Relaxed structures: Si0.5Ge0.5/Si0.03125Ge0.96875 on Si0.25Ge0.75(001)

Each layer is strained to the substrate's lattice, and an alloy is one quasirandom cell.

A superlattice of the two layers (Ge68Si28), relaxed in r2SCAN:
96
Lattice="7.9139 0 0 0 7.9139 0 0 0 33.4919" pbc="T T T"
Ge 0 0 0.733
Ge 3.957 0 0.712
Si 0 3.957 0.714
Si 3.957 3.957 0.683
Si 5.925 3.934 2.02
Si 1.989 3.98 2.02
Si 5.927 0.022 2.087
Si 1.987 7.891 2.087
Ge 2.005 1.996 3.405
Si 5.909 1.996 3.394
Si 2.005 5.918 3.394
Ge 5.909 5.917 3.405
Si 3.987 2.01 4.77
Ge 7.88 2.011 4.782
Ge 0.034 5.902 4.782
Si 3.926 5.904 4.77
Ge 3.957 0 6.114
Si 3.957 3.957 6.114
Ge 0 0 6.18
Si 0 3.957 6.176
Ge 1.995 3.925 7.515
Ge 5.919 3.989 7.515
Ge 1.998 0.032 7.578
Ge 5.916 7.882 7.578
Si 2.011 1.999 8.948
Ge 5.904 1.998 8.947
Ge 2.01 5.916 8.947
Si 5.903 5.915 8.948
Ge 0.032 2.012 10.317
Si 3.929 2.014 10.317
Si 3.985 5.9 10.317
Ge 7.882 5.901 10.317
Ge 0 0 11.717
Ge 3.957 0 11.656
Si 0 3.957 11.724
Si 3.957 3.957 11.678
Si 5.925 3.926 13.026
Si 1.989 3.988 13.026
Si 5.917 0.03 13.052
Si 1.997 7.884 13.052
Ge 2.007 1.981 14.38
Si 5.907 1.981 14.389
Si 2.007 5.933 14.389
Ge 5.907 5.933 14.38
Si 3.98 1.983 15.753
Ge 7.888 1.955 15.767
Si 3.934 5.931 15.753
Ge 0.026 5.959 15.767
Ge 3.957 0 17.117
Ge 3.957 3.957 17.127
Si 0 0 17.159
Ge 0 3.957 17.171
Ge 1.959 0.006 18.541
Ge 5.954 7.908 18.541
Ge 1.988 3.951 18.573
Ge 5.926 3.963 18.573
Ge 1.981 1.971 19.99
Ge 5.934 1.972 19.979
Ge 1.98 5.942 19.979
Ge 5.933 5.943 19.99
Ge 3.96 1.973 21.414
Ge 7.911 1.977 21.408
Ge 0.002 5.936 21.408
Ge 3.954 5.941 21.414
Ge 0 0 22.835
Ge 3.957 0 22.843
Ge 0 3.957 22.834
Ge 3.957 3.957 22.842
Ge 1.977 0.001 24.262
Ge 5.937 -0.001 24.262
Ge 1.972 3.956 24.269
Ge 5.942 3.958 24.269
Ge 1.973 1.973 25.692
Ge 5.941 1.973 25.692
Ge 1.973 5.941 25.692
Ge 5.941 5.941 25.692
Ge 0 1.949 27.133
Ge 3.956 1.976 27.109
Ge 3.957 5.938 27.109
Ge -0.001 5.965 27.133
Si 0 0 28.535
Ge 3.957 0 28.54
Ge 0 3.957 28.527
Ge 3.957 3.957 28.53
Ge 5.967 0.003 29.939
Ge 1.947 7.911 29.939
Ge 1.975 3.959 29.95
Ge 5.939 3.955 29.95
Ge 1.97 1.979 31.367
Ge 5.945 1.98 31.378
Ge 1.969 5.934 31.378
Ge 5.944 5.934 31.367
Ge 0.006 2.003 32.813
Ge 3.951 1.997 32.788
Ge 3.963 5.917 32.788
Ge 7.908 5.911 32.813
